Relaxed surfaces of La7NaZr6N14 (R-3)

Miller indices refer to the conventional cell with roughly a = 9.1 Å, c = 17.6 Å. A slab's termination, or an adsorbate's site, needn't be the most stable one. Unless it was free, the lattice is the bulk crystal's, which may come from another functional.

A (3-1-24) slab (35 La, 70 N, 5 Na and 30 Zr atoms), relaxed in r2SCAN:
140
Lattice="7.8368 0 0 -2.6885 21.6012 0 0 0 25.8801" pbc="T T F"
La 6.034 8.66 7.815
La 1.131 2.404 7.89
La -0.381 5.459 7.916
Na 1.255 10.171 7.94
La 4.483 11.849 7.897
N 3.727 8.971 7.988
La 2.932 14.919 7.952
N 3.889 17.282 7.961
La 1.449 17.925 8.03
La -0.114 20.931 8.005
N 0.027 0.028 8.113
N 6.37 3.033 8.121
N 2.124 4.77 8.148
N 4.939 6.022 8.055
N 1.838 12.773 8.088
N 0.273 15.522 8.095
N 3.597 1.694 8.179
Zr 2.759 7.001 8.199
N 0.592 7.61 8.173
N -1.17 11.138 8.175
N 5.331 14.14 8.196
N -1.166 18.571 8.179
N 2.355 20.261 8.245
Zr 5.712 0.863 8.311
Zr 4.255 3.929 8.272
Zr -0.247 13.311 8.256
Zr -1.789 16.366 8.302
Zr 4.516 19.403 8.325
N 1.335 2.558 10.264
N 4.121 3.893 10.337
N 2.638 7.019 10.261
N -0.362 13.177 10.311
N -1.758 16.202 10.327
N 5.604 0.834 10.362
Zr 0.464 7.919 10.397
N 6.172 8.746 10.372
La 3.633 9.458 10.362
Zr -1.016 10.911 10.411
N 4.421 19.516 10.365
Zr 3.432 1.657 10.546
Zr 1.93 4.741 10.488
N -0.177 5.585 10.496
La 5.202 6.346 10.497
N 1.046 10.033 10.486
N 4.63 11.849 10.463
La 2.119 12.444 10.49
Zr 5.211 14.057 10.523
Na 3.766 17.12 10.541
La 0.334 0.209 10.614
La 6.693 3.239 10.591
N 3.132 14.718 10.588
La 0.722 15.614 10.574
N 1.468 18.081 10.599
La -0.928 18.69 10.621
Zr 2.24 20.149 10.574
N 0.098 21.062 10.558
N 3.51 1.55 12.704
N 1.879 4.924 12.66
N 0.353 7.811 12.671
N -1.159 10.9 12.719
N 5.178 14.001 12.745
N 3.987 9.583 12.843
N 2.185 20.122 12.796
Na 1.23 2.509 12.94
La 4.365 4.072 12.898
Zr -0.248 5.607 12.875
La 2.936 7.19 12.871
Zr 6.039 8.715 12.912
La 1.384 10.229 12.929
Zr 4.552 11.748 12.926
La -0.114 13.309 12.94
La 5.931 0.945 12.982
Zr 3.056 14.87 12.954
La -1.613 16.389 12.951
N 3.621 17.035 13.037
Zr 1.569 17.903 12.968
La 4.672 19.428 13.009
Zr 0.019 21.011 13.005
N 5.423 6.496 13.085
N 2.43 12.617 13.135
N 0.581 0.093 13.22
N 6.786 3.467 13.176
N 0.93 15.718 13.161
N -0.581 18.807 13.21
La 3.603 1.778 15.289
Zr 6.865 3.36 15.334
La 2.126 4.808 15.266
N -0.327 5.556 15.322
Zr 5.369 6.469 15.306
La 0.699 7.929 15.259
N 6.141 8.537 15.281
Na 3.842 9.498 15.339
La -0.951 11.004 15.306
N 4.476 11.9 15.292
Zr 0.53 0.276 15.392
Zr 2.397 12.562 15.358
La 5.489 14.174 15.39
N 2.978 14.77 15.417
N -1.275 16.585 15.394
La 2.406 20.272 15.383
N -0.052 21.033 15.384
N 6.176 1.124 15.543
N 4.693 4.183 15.518
N 3.187 7.102 15.515
Zr 0.788 15.707 15.469
La 3.975 17.16 15.518
N 1.436 17.873 15.508
Zr -0.692 18.7 15.483
N 1.125 2.459 15.617
N 1.529 10.417 15.553
N 0.133 13.442 15.569
N 4.97 19.599 15.619
Zr 6.042 1.088 17.608
Zr 4.585 4.154 17.569
N 5.253 6.358 17.635
Zr 3.092 7.215 17.555
Zr 1.56 10.252 17.578
Zr 0.018 13.308 17.624
N 0.335 0.247 17.732
N 6.7 3.323 17.701
N 0.937 8.048 17.701
N 2.277 12.478 17.684
N 0.942 15.481 17.705
N -0.821 19.009 17.707
Zr 4.849 19.617 17.681
N 3.927 1.984 17.759
N 2.433 4.989 17.767
La 6.159 8.693 17.85
N -0.502 11.096 17.785
N 5.77 13.845 17.792
N 2.669 20.596 17.825
La -0.115 5.687 17.875
N 3.719 9.336 17.919
La 4.676 11.699 17.928
Na -1.484 16.447 17.94
N 3.881 17.647 17.892
La 1.328 2.613 17.99
La 3.125 14.769 17.983
La 0.152 21.16 17.965
La 1.574 17.959 18.065

A (10-11) slab (28 La, 56 N, 4 Na and 24 Zr atoms), relaxed in r2SCAN:
112
Lattice="7.8368 0 0 -2.6885 14.8039 0 0 0 29.9843" pbc="T T F"
Na 6.727 4.184 7.602
La 5.893 10.261 8.049
La 3.209 2.887 8.05
N 1.08 3.362 8.217
N 3.791 10.722 8.267
N 5.857 2.29 8.859
N 0.575 9.672 8.908
Zr 0.111 1.708 9.136
Zr 2.659 9.161 9.087
N 2.431 0.812 9.209
N 5.062 8.19 9.237
La 4.886 0.172 9.302
La -0.349 7.552 9.284
N 2.174 7.091 9.783
N 4.733 14.473 9.784
Zr 4.27 6.337 10.054
La 3.71 12.199 10.093
Zr -0.999 13.711 10.114
La 1.167 4.802 10.157
N 6.334 5.391 10.195
N -1.644 11.508 10.337
N 1.053 12.849 10.271
N 3.595 4.08 10.366
Zr 5.686 3.367 10.766
Zr 0.434 10.78 10.751
N 0.062 2.489 11.035
N 2.633 9.919 11.011
La 5.212 9.318 11.435
La 2.638 1.899 11.47
N 5.061 1.128 11.675
N -0.2 8.547 11.703
Zr 7.182 0.329 12.015
Zr 1.932 7.746 11.996
N 4.15 6.919 12.07
N -1.126 14.315 12.103
N 1.38 5.677 12.534
La -1.148 6.319 12.51
N 3.951 13.062 12.536
La 1.429 13.717 12.542
N 5.582 3.982 13.037
Zr 3.464 4.885 13.073
N 0.318 11.392 13.071
Zr -1.802 12.284 13.113
La 0.314 3.458 13.422
La 2.891 10.867 13.419
N 5.376 10.27 13.846
N 2.803 2.864 13.855
N 7.119 1.261 13.996
Zr 5.014 1.967 13.988
N 1.866 8.677 13.99
Zr -0.239 9.378 13.959
La 4.341 7.943 14.441
La 1.764 0.543 14.476
N -1.088 7.397 14.874
N 1.479 14.801 14.898
Na 1.233 6.447 14.978
Na 3.801 13.847 15.006
N 3.555 5.494 15.087
N -1.715 12.897 15.11
La 5.959 4.947 15.509
La 0.693 12.351 15.543
Zr 2.708 3.524 15.997
N 0.604 4.23 15.988
Zr 5.273 10.916 16.026
N 3.168 11.618 15.994
N 4.92 2.627 16.129
N -0.342 10.024 16.139
La 7.409 2.032 16.562
La 2.143 9.427 16.566
Zr 4.258 0.606 16.911
N 2.14 1.509 16.948
Zr -1.001 8.011 16.871
N 4.716 8.902 16.913
La 3.605 6.578 17.442
N 1.082 7.232 17.448
La -1.655 13.975 17.475
N 3.654 14.617 17.451
N 6.16 5.979 17.882
N 0.884 13.375 17.915
Zr 0.54 5.161 17.969
Zr 3.102 12.548 17.988
N 2.662 4.362 18.309
N 5.234 11.747 18.281
La 5.084 3.591 18.514
La -0.179 10.977 18.549
N -0.176 3.001 18.949
N 2.4 10.375 18.974
Zr 2.037 2.123 19.218
Zr 4.6 9.514 19.234
N 4.127 1.41 19.618
N -1.159 8.786 19.648
N 3.98 7.445 19.714
N 1.388 0.1 19.79
La 6.555 0.689 19.827
Zr 6.033 6.584 19.87
La 1.324 8.095 19.891
Zr 0.764 13.958 19.931
N 0.301 5.821 20.2
N 2.859 13.203 20.201
La 2.837 5.319 20.682
N -0.028 12.105 20.748
La 5.383 12.742 20.701
Zr -0.225 3.782 20.848
N 5.292 4.678 20.775
Zr 2.375 11.134 20.898
N 1.865 3.2 21.125
N 4.459 10.623 21.076
N 1.243 9.573 21.717
N 6.643 2.129 21.767
La 4.514 2.604 21.934
La -0.86 10.033 21.936
Na 0.996 1.306 22.382

A (2-1-13) slab (21 La, 42 N, 3 Na and 18 Zr atoms), relaxed in r2SCAN with the first 32 atoms held:
84
Lattice="7.8368 0 0 2.5741 14.8242 0 0 0 26.1417" pbc="T T F"
N 3.58 7.872 11.04
La 5.963 7.243 11.14
N 8.407 6.335 11.159
Na 9.067 8.783 11.401
N 9.726 11.23 11.643
La 4.334 10.323 11.663
N 6.717 9.694 11.762
Zr 7.583 11.807 11.916
N 8.199 14.039 12.134
N 5.374 12.673 12.205
La 2.913 13.409 12.181
Zr 3.477 0.051 12.45
N 1.376 0.957 12.494
La 6.655 1.554 12.744
N 4.123 2.251 12.698
Zr 1.968 3.066 12.944
N 7.661 3.87 13.218
La 5.148 4.61 13.192
N 2.636 5.35 13.165
Zr 8.329 6.154 13.44
La 3.642 7.666 13.639
N 6.174 6.969 13.685
N 8.921 8.263 13.889
Zr 6.819 9.169 13.933
N 4.672 10.005 14.249
La 2.121 10.635 14.203
N 7.497 11.371 14.179
Zr 5.288 12.237 14.468
N 6.154 14.35 14.622
N 3.145 12.813 14.741
La 8.537 13.721 14.721
Na 1.23 0.437 14.982
Na 6.288 2.58 7.705
La 2.09 3.975 7.95
N 4.184 3.422 8.271
N 7.082 4.929 8.32
La 8.229 6.986 8.492
Zr 5.031 5.379 8.605
N 2.751 6.192 8.646
N 5.522 7.675 8.734
N 9.098 9.337 8.905
La 6.715 9.98 9.044
Zr 3.487 8.384 9.061
N 4.047 10.574 9.266
Zr 9.781 11.406 9.57
La 5.155 12.962 9.571
N 7.606 12.227 9.689
N 2.569 13.578 9.705
La 1.073 1.083 10.019
Zr 8.274 14.408 10.087
N 3.602 0.419 10.157
N 6.332 1.693 10.191
Zr 4.249 2.587 10.293
N 2.101 3.522 10.514
La 7.432 4.088 10.582
N 4.938 4.914 10.629
Zr 2.645 5.713 10.943
La 4.247 1.928 15.197
N 6.763 1.327 15.321
N 1.856 2.855 15.263
Zr 7.635 3.475 15.433
N 5.326 4.286 15.746
La 2.87 5.117 15.821
N 8.201 5.701 15.878
Zr 6.02 6.634 16.135
N 3.942 7.536 16.092
N 6.689 8.784 16.249
La 9.222 8.107 16.333
Zr 4.581 9.622 16.297
N 2.466 10.44 16.686
N 5.261 11.809 16.692
La 7.71 11.066 16.786
Zr 3.089 12.631 16.814
N 8.812 13.462 17.117
Zr 6.775 0.833 17.31
La 6.162 14.035 17.367
N 3.778 14.66 17.488
N 4.752 1.497 17.625
N 7.511 3.017 17.744
Zr 5.229 3.86 17.774
La 2.044 2.182 17.912
N 3.155 4.193 17.997
N 6.145 5.752 18.074
La 8.222 5.194 18.388
